Relaxed point defects in BO3Li2Na (P21/m)

Each is one defect in a periodic cell, named by the atoms that it adds and removes. Nearby atoms may have rearranged, and its site needn't be the most stable one. Unless it was free, the lattice is the bulk crystal's, which may come from another functional.

F in place of one O atom (B12FLi24Na12O35, charge -1), loosely relaxed in r2SCAN:
84
Lattice="-7.6287 3.3111 5.074 0.6971 0 10.1555 7.9773 6.6222 0.0037" pbc="T T T"
B 5.978 5.783 0.683
Li 0.214 0.804 0.956
Li 3.893 4.13 1.504
O 4.943 5.805 1.581
Na 1.89 2.519 2.192
Na 1.979 5.701 2.313
Na -1.458 4.128 2.889
Na 6.187 7.386 2.937
O 3.385 4.075 3.389
O 3.382 7.463 3.493
F 0.399 0.688 3.58
Li -3.591 2.539 3.616
O 0.946 4.004 3.817
Li 4.267 5.677 3.829
O 1.018 7.466 3.903
Li 0.038 2.431 4.163
Li 0.207 5.726 4.258
O -1.88 2.487 4.442
B 2.397 3.569 4.368
O -1.74 5.795 4.385
B 2.348 7.485 4.402
O 6.076 5.686 4.472
Li 0.62 0.81 5.726
Li 0.661 4.077 5.734
O 2.523 4.119 5.714
B -1.561 5.78 5.739
B -1.654 2.484 5.789
O -5.501 4.152 5.769
B 6.322 5.775 5.812
O 2.516 7.532 5.762
Li 0.621 7.444 5.899
O -0.307 2.424 6.228
O -0.236 5.755 6.246
O -0.329 9.049 6.274
Li 4.216 4.117 6.535
Li -3.722 4.189 6.586
O -2.593 5.801 6.645
Li 4.243 7.505 6.626
O -2.651 2.536 6.741
O 5.332 5.836 6.759
Na 2.225 5.758 7.207
Na 2.141 2.522 7.3
Na 2.29 9.188 7.425
Na -1.125 4.119 7.928
Na -1.306 7.446 7.918
Na -1.183 0.86 7.95
O 3.695 4.151 8.524
O -4.273 4.26 8.551
Li -3.142 5.855 8.555
O 3.715 7.484 8.574
Li 4.773 5.805 8.684
Li -3.245 2.568 8.761
O 1.31 0.83 9.012
O 1.331 4.12 8.973
O 1.358 7.437 8.977
Li 0.456 5.79 9.348
Li 0.315 8.978 9.306
Li 0.433 2.475 9.431
B 2.675 4.141 9.444
O -1.475 2.503 9.52
O -1.442 5.775 9.486
O 6.527 5.8 9.478
B 2.688 7.448 9.484
B -4.934 4.93 9.588
O 2.857 4.141 10.796
O -5.142 4.248 10.779
B -1.273 5.789 10.844
O 2.848 7.429 10.845
B -1.313 2.505 10.879
Li 0.969 4.153 11.006
Li 0.975 7.426 10.987
O 0.06 5.8 11.338
O 0.057 9.103 11.301
O 0.018 2.499 11.372
Li -3.398 4.186 11.667
Li 4.571 7.437 11.667
O -2.347 2.508 11.788
O -2.29 5.798 11.77
Na 2.577 9.167 12.321
Na -0.816 7.445 13.036
O -3.967 4.173 13.638
Li -2.837 5.807 13.75
Li 0.802 9.106 14.473
B -4.986 4.159 14.568

F in place of one O atom (B12FLi24Na12O35, atomic moments summing to 0.5 μB), loosely relaxed in r2SCAN:
84
Lattice="-7.6287 3.3111 5.074 0.6971 0 10.1555 7.9773 6.6222 0.0037" pbc="T T T"
B 6.001 5.783 0.714
Li 0.242 0.844 0.946
Li 3.904 4.14 1.48
O 4.97 5.798 1.625
Na 1.951 2.463 2.288
Na -1.693 0.859 2.874
O 3.342 7.457 3.426
F 0.479 0.941 3.529
O 3.354 4.149 3.455
Li -3.609 2.509 3.594
Li 4.415 5.786 3.588
O 0.997 4.145 3.89
O 0.987 7.458 3.886
Li -0.019 2.574 4.193
Li 0.105 5.797 4.281
O -1.891 2.551 4.423
B 2.335 4.145 4.379
O -1.792 5.812 4.44
O 6.159 5.793 4.42
B 2.329 7.444 4.356
O 2.51 4.153 5.734
O 2.523 7.431 5.71
Li 0.639 0.872 5.774
B -1.654 2.482 5.767
O -5.478 4.135 5.767
B -1.613 5.798 5.796
B 6.379 5.802 5.767
Li 0.607 4.126 5.882
Li 0.622 7.434 5.899
O -0.299 2.464 6.201
O -0.278 5.781 6.285
O -0.296 9.076 6.288
Li -3.69 4.131 6.516
Li 4.268 7.39 6.547
Li 4.268 4.144 6.561
O -2.649 2.443 6.712
O -2.637 5.798 6.715
O 5.389 5.766 6.72
Na 2.239 2.515 7.309
Na 2.242 5.786 7.288
Na 2.299 9.073 7.28
Na -1.104 0.802 7.939
Na -1.233 4.134 7.985
Na -1.155 7.45 7.964
O 3.694 4.137 8.543
O -4.159 4.165 8.541
O 3.693 7.378 8.495
Li -3.159 2.344 8.61
Li 4.792 5.776 8.69
Li -3.172 5.856 8.696
O 1.323 7.442 8.919
O 1.332 0.836 9.005
O 1.337 4.124 8.979
Li 0.446 9.129 9.248
Li 0.434 2.475 9.404
Li 0.453 5.781 9.35
B 2.668 7.459 9.417
O -1.473 2.446 9.497
B 2.674 4.122 9.468
O -1.447 5.805 9.528
O 6.54 5.791 9.511
B -4.871 3.735 9.589
O 2.852 4.102 10.824
O -5.095 4.223 10.814
O 2.841 7.41 10.779
B -1.322 2.499 10.857
B -1.261 5.809 10.882
Li 0.951 7.472 10.895
Li 0.955 4.135 10.988
O 0.107 9.162 11.277
O 0.005 2.524 11.358
O 0.078 5.817 11.361
Li 4.576 7.448 11.596
Li -3.367 4.191 11.738
O -2.361 2.518 11.761
O -2.282 5.804 11.805
Na 2.573 5.798 12.342
Na 2.541 9.095 12.334
Na -0.89 4.181 13.015
Na -0.797 7.463 13.042
O -3.942 4.178 13.642
Li -2.849 5.832 13.8
Li 0.817 9.117 14.495
B -4.967 4.155 14.564

F in place of one O atom (B24FLi48Na24O71, charge +1), relaxed in r2SCAN:
168
Lattice="-7.2802 0 10.1518 -7.9773 -9.9333 -0.0037 7.9773 -9.9333 0.0037" pbc="T T T"
O 2.156 -15.702 0.629
O -5.82 -12.443 0.623
O 2.153 -12.416 0.644
O 2.114 -9.108 0.617
O 2.154 -5.799 0.643
B -1.973 -17.382 0.721
B -1.972 -14.074 0.717
B -1.989 -10.767 0.715
B 6.003 -10.762 0.724
O -5.841 -9.105 0.669
B -1.989 -7.44 0.716
B -1.97 -4.136 0.716
Li 0.246 -15.717 0.794
Li 0.253 -12.411 0.797
Li -7.753 -9.106 0.781
Li 0.232 -9.105 0.786
Li 0.255 -5.801 0.793
Li 0.248 -2.495 0.793
O -0.635 -17.386 1.213
O -0.631 -14.069 1.194
O -0.651 -10.759 1.186
O -0.651 -7.451 1.184
O -0.629 -4.143 1.193
O -0.635 -0.827 1.212
Li -4.043 -9.104 1.344
Li -4.064 -12.449 1.449
Li -4.064 -5.761 1.448
Li -4.079 -15.725 1.474
Li 3.897 -12.421 1.478
Li 3.869 -9.106 1.451
O -3.008 -17.387 1.628
O -2.994 -14.077 1.637
O -3.018 -10.753 1.633
O 4.969 -10.758 1.632
O -3.017 -7.452 1.634
O -2.992 -4.134 1.637
Na -6.054 -10.826 2.139
Na -6.055 -7.384 2.142
Na -6.09 -14.083 2.191
Na 1.886 -14.062 2.197
Na 1.883 -10.761 2.195
Na 1.885 -7.451 2.195
Na -1.729 -19.038 2.861
Na -1.554 -15.738 2.875
Na -1.499 -12.445 2.882
Na -1.512 -9.104 2.879
Na -1.491 -5.76 2.88
Na -1.55 -2.473 2.871
O -4.638 -15.719 3.439
O -4.632 -12.408 3.433
O 3.337 -12.424 3.442
O 3.344 -9.107 3.441
O -4.635 -5.799 3.434
Li -3.504 -10.819 3.549
O -4.652 -9.104 3.475
Li -3.503 -7.385 3.55
Li -3.585 -17.362 3.615
Li -3.548 -14.074 3.597
Li 4.394 -10.784 3.618
Li -3.548 -4.135 3.597
O -6.99 -12.354 3.889
O 0.971 -12.437 3.88
F -7.004 -9.104 3.906
O 0.978 -9.106 3.878
O -6.992 -5.86 3.893
O 0.973 -5.775 3.879
Li 0.099 -14.107 4.281
Li -7.929 -10.779 4.338
Li 0.093 -10.769 4.277
Li -7.931 -7.434 4.34
Li 0.094 -7.442 4.277
Li 0.103 -4.104 4.281
O -1.822 -17.404 4.446
B -5.664 -15.718 4.356
O -1.802 -14.089 4.437
B -5.648 -12.394 4.36
B 2.312 -12.427 4.359
O -1.815 -10.761 4.43
O -9.797 -10.739 4.442
B 2.318 -9.107 4.359
O -1.814 -7.441 4.43
B -5.649 -5.817 4.362
O -1.799 -4.117 4.435
B -5.485 -9.105 4.482
O -5.482 -15.721 5.711
O -5.458 -12.396 5.715
O 2.494 -9.108 5.717
O -5.46 -5.821 5.717
O -5.482 -2.493 5.711
B -1.619 -14.085 5.793
B -1.635 -10.762 5.788
B -9.628 -10.744 5.801
O -5.522 -9.108 5.786
B -9.631 -7.466 5.802
B -1.634 -7.447 5.788
B -1.617 -4.125 5.791
Li -7.381 -15.719 5.878
Li -7.359 -12.404 5.922
Li 0.595 -12.427 5.882
Li 0.595 -9.106 5.876
Li -7.361 -5.809 5.926
O -8.255 -14.051 6.27
O -0.28 -14.093 6.276
O -0.298 -10.765 6.271
O -8.282 -10.742 6.282
Li -7.366 -9.106 6.332
O -8.286 -7.472 6.285
O -0.298 -7.447 6.271
Li -3.74 -15.718 6.544
Li -3.703 -12.439 6.545
Li -11.735 -9.107 6.545
Li -3.703 -5.773 6.545
Li -3.738 -2.494 6.543
Li -3.682 -9.106 6.639
O -2.644 -14.077 6.71
O -10.65 -10.754 6.714
O -2.664 -10.757 6.705
O -10.653 -7.456 6.715
O -2.664 -7.455 6.704
O -2.642 -4.135 6.708
Na -5.745 -17.377 7.264
Na -5.738 -14.076 7.271
Na -5.638 -10.836 7.334
Na -5.635 -7.378 7.335
Na -5.736 -4.136 7.27
Na -5.745 -0.835 7.265
Na -9.198 -12.429 7.96
Na -1.188 -12.419 7.957
Na -9.36 -9.103 8.012
Na -1.176 -9.104 7.962
Na -9.204 -5.782 7.96
Na -1.187 -5.791 7.958
O -4.291 -15.712 8.507
O -4.272 -12.416 8.526
O -4.271 -9.106 8.517
O -4.27 -5.793 8.526
O -4.291 -2.498 8.504
O -12.247 -9.106 8.556
Li -3.205 -14.066 8.681
Li -11.214 -10.801 8.678
Li -3.183 -10.774 8.706
Li -11.215 -7.41 8.678
Li -3.183 -7.437 8.706
Li -3.203 -4.143 8.681
O -6.647 -9.106 8.891
O -6.638 -5.802 8.949
O -6.64 -19.039 8.964
O -6.653 -15.724 8.951
O -6.639 -12.411 8.95
O -6.652 -2.488 8.95
Li -7.531 -17.376 9.344
Li -7.539 -14.064 9.34
Li -7.56 -10.762 9.319
Li 0.447 -10.769 9.347
Li -7.56 -7.45 9.316
Li -7.54 -4.148 9.337
B -5.314 -15.71 9.425
B -5.301 -12.422 9.442
B -5.316 -9.107 9.412
B -5.3 -5.791 9.441
B -5.312 -2.502 9.423
O -9.438 -14.071 9.514
O -9.464 -10.774 9.513
O -1.443 -10.761 9.519
B -13.288 -9.106 9.455
O -9.465 -7.436 9.514
O -1.445 -7.447 9.519
O -9.438 -4.137 9.513

F in place of one O atom (B12FLi24Na12O35, charge +1), loosely relaxed in HSE06:
84
Lattice="-7.6287 3.3111 5.074 0.6971 0 10.1555 7.9773 6.6222 0.0037" pbc="T T T"
B 6.011 5.78 0.709
Li 0.208 0.832 0.752
Li 3.914 4.159 1.427
O 4.988 5.787 1.625
Na 1.914 2.55 2.132
Na -1.703 0.826 2.856
Na -1.523 4.127 2.869
O 3.343 4.134 3.434
O 3.373 7.441 3.445
Li -3.554 2.484 3.63
Li 4.422 5.766 3.617
F 0.976 0.836 3.934
O 0.985 4.079 3.899
O 1.015 7.423 3.868
Li 0.101 5.765 4.264
O -1.814 2.464 4.443
Li 0.048 2.514 4.355
B 2.325 4.111 4.354
O -1.797 5.773 4.425
O 6.178 5.813 4.446
B 2.345 7.419 4.355
O -5.521 4.144 5.717
O 2.512 4.108 5.705
O 2.511 7.405 5.707
B -1.651 2.474 5.798
B -1.631 5.786 5.777
B 6.348 5.805 5.8
Li 0.615 4.136 5.924
Li 0.603 7.429 5.851
O -0.28 9.103 6.249
Li 0.607 0.832 6.282
O -0.32 2.466 6.288
O -0.303 5.787 6.263
Li -3.71 4.152 6.388
Li 4.268 4.144 6.52
Li 4.25 7.421 6.518
O -2.69 2.495 6.692
O -2.67 5.785 6.68
O 5.324 5.791 6.707
Na 2.267 9.045 7.198
Na 2.342 2.549 7.326
Na 2.263 5.784 7.265
Na -1.158 7.477 7.937
Na -1.334 0.811 8.011
Na -1.183 4.164 7.958
O 3.7 4.135 8.52
O -4.315 4.151 8.549
O 3.719 7.454 8.521
Li -3.183 2.47 8.632
Li -3.156 5.865 8.618
Li 4.768 5.76 8.696
O 1.342 0.83 8.91
O 1.343 4.156 8.946
O 1.359 7.505 8.957
Li 0.422 2.496 9.312
Li 0.445 5.83 9.337
B 2.674 4.159 9.432
B 2.692 7.47 9.432
Li 0.414 9.072 9.42
O -1.48 2.506 9.507
O -1.463 5.825 9.497
O 6.526 5.767 9.514
B -5.151 4.148 9.551
O 2.844 4.176 10.783
O 2.866 7.473 10.785
B -1.297 2.496 10.859
O -5.167 4.142 10.854
Li 0.933 4.156 10.926
B -1.289 5.804 10.851
Li 0.972 7.45 10.991
O 0.04 2.485 11.324
O 0.045 5.81 11.322
O 0.06 9.122 11.345
Li 4.61 7.429 11.588
Li -3.336 4.142 11.713
O -2.323 2.489 11.773
O -2.316 5.784 11.764
Na 2.608 5.795 12.341
Na 2.688 9.036 12.399
Na -0.846 7.429 13.03
O -3.918 4.141 13.632
Li -2.833 5.807 13.766
Li 0.794 9.084 14.392
B -4.971 4.143 14.512

F in place of one O atom (B12FLi24Na12O35, atomic moments summing to 0.5 μB), relaxed in HSE06:
84
Lattice="-7.6287 3.3111 5.074 0.6971 0 10.1555 7.9773 6.6222 0.0037" pbc="T T T"
B 6.001 5.788 0.712
Li 0.242 0.844 0.94
Li 3.902 4.141 1.475
O 4.963 5.8 1.611
Na 1.955 2.461 2.282
Na -1.696 0.857 2.886
O 3.35 7.46 3.438
F 0.485 0.94 3.55
O 3.357 4.147 3.469
Li -3.606 2.513 3.6
Li 4.414 5.782 3.591
O 1.002 4.142 3.897
O 0.996 7.458 3.896
Li -0.025 2.577 4.192
Li 0.105 5.798 4.285
O -1.893 2.559 4.427
B 2.334 4.143 4.383
O -1.793 5.816 4.441
O 6.152 5.787 4.419
B 2.333 7.448 4.36
O 2.511 4.145 5.734
O 2.526 7.429 5.71
Li 0.631 0.871 5.751
B -1.657 2.484 5.766
O -5.475 4.132 5.767
B -1.614 5.8 5.793
B 6.376 5.798 5.762
Li 0.607 4.127 5.877
Li 0.624 7.437 5.898
O -0.306 2.466 6.189
O -0.285 5.781 6.275
O -0.302 9.08 6.282
Li -3.689 4.129 6.511
Li 4.268 7.387 6.545
Li 4.266 4.142 6.561
O -2.651 2.441 6.708
O -2.643 5.797 6.702
O 5.384 5.763 6.708
Na 2.236 2.518 7.321
Na 2.245 5.786 7.295
Na 2.31 9.066 7.284
Na -1.103 0.798 7.928
Na -1.239 4.134 7.98
Na -1.165 7.45 7.952
O 3.698 7.379 8.507
Li -3.151 2.339 8.611
O 3.698 4.14 8.557
O -4.145 4.167 8.552
Li 4.793 5.78 8.693
Li -3.167 5.858 8.701
O 1.332 7.443 8.929
O 1.338 0.835 9.013
O 1.342 4.123 8.991
Li 0.435 9.124 9.247
Li 0.435 2.474 9.409
Li 0.455 5.782 9.354
B 2.671 7.468 9.421
O -1.471 2.448 9.497
B 2.675 4.126 9.471
O -1.445 5.809 9.526
O 6.538 5.797 9.514
B -4.863 3.743 9.592
O 2.853 4.098 10.823
O -5.096 4.219 10.814
O 2.839 7.414 10.778
B -1.321 2.498 10.852
B -1.264 5.809 10.877
Li 0.951 7.471 10.893
Li 0.956 4.135 10.986
O 0.1 9.161 11.263
O -0.001 2.523 11.352
O 0.069 5.816 11.351
Li 4.567 7.448 11.592
O -2.363 2.514 11.749
Li -3.364 4.189 11.739
O -2.287 5.802 11.795
Na 2.577 5.792 12.341
Na 2.546 9.091 12.335
Na -0.897 4.182 13.016
Na -0.799 7.463 13.035
O -3.938 4.18 13.653
Li -2.848 5.836 13.804
Li 0.816 9.118 14.5
B -4.965 4.153 14.567

F in place of one O atom (B12FLi24Na12O35, charge -1), relaxed in HSE06:
84
Lattice="-7.6287 3.3111 5.074 0.6971 0 10.1555 7.9773 6.6222 0.0037" pbc="T T T"
B 5.975 5.786 0.678
Li 0.215 0.804 0.943
Li 3.888 4.131 1.509
O 4.934 5.808 1.564
Na 1.893 2.519 2.201
Na 1.982 5.69 2.325
Na -1.461 4.124 2.891
Na 6.184 7.385 2.946
O 3.393 4.078 3.405
O 3.388 7.461 3.505
F 0.398 0.695 3.594
Li -3.59 2.538 3.623
O 0.963 3.991 3.828
Li 4.265 5.672 3.846
O 1.025 7.461 3.911
Li 0.029 2.44 4.17
Li 0.211 5.716 4.259
O -1.888 2.492 4.448
B 2.406 3.563 4.371
O -1.739 5.798 4.384
B 2.35 7.484 4.404
O 6.071 5.685 4.474
Li 0.62 0.812 5.718
Li 0.669 4.074 5.731
O 2.528 4.106 5.712
B -1.564 5.785 5.736
B -1.659 2.484 5.79
O -5.496 4.148 5.767
B 6.318 5.775 5.81
O 2.518 7.526 5.76
Li 0.62 7.446 5.893
O -0.317 2.421 6.222
O -0.243 5.757 6.232
O -0.335 9.055 6.259
Li 4.209 4.111 6.536
Li -3.719 4.192 6.585
O -2.6 5.803 6.632
Li 4.24 7.5 6.622
O -2.66 2.531 6.734
O 5.326 5.83 6.75
Na 2.23 5.752 7.203
Na 2.155 2.523 7.299
Na 2.287 9.185 7.425
Na -1.136 4.128 7.923
Na -1.312 7.455 7.905
Na -1.186 0.858 7.951
O 3.703 4.155 8.54
O -4.262 4.265 8.561
Li -3.139 5.861 8.556
O 3.718 7.489 8.585
Li 4.778 5.81 8.687
Li -3.241 2.574 8.769
O 1.318 0.83 9.018
O 1.339 4.122 8.981
O 1.359 7.439 8.986
Li 0.456 5.792 9.349
Li 0.308 8.982 9.306
Li 0.433 2.475 9.432
B 2.677 4.141 9.449
O -1.476 2.506 9.524
O -1.438 5.785 9.489
O 6.53 5.803 9.476
B 2.685 7.451 9.483
B -4.929 4.932 9.586
O 2.858 4.139 10.796
O -5.143 4.257 10.773
B -1.274 5.792 10.844
O 2.845 7.428 10.84
B -1.314 2.501 10.879
Li 0.97 4.153 11.002
Li 0.973 7.426 10.983
O 0.056 5.8 11.327
O 0.048 9.104 11.292
O 0.014 2.497 11.362
Li -3.401 4.186 11.665
Li 4.562 7.434 11.66
O -2.353 2.504 11.778
O -2.294 5.794 11.761
Na 2.585 9.163 12.316
Na -0.816 7.445 13.029
O -3.958 4.172 13.652
Li -2.834 5.808 13.755
Li 0.803 9.105 14.47
B -4.983 4.154 14.569
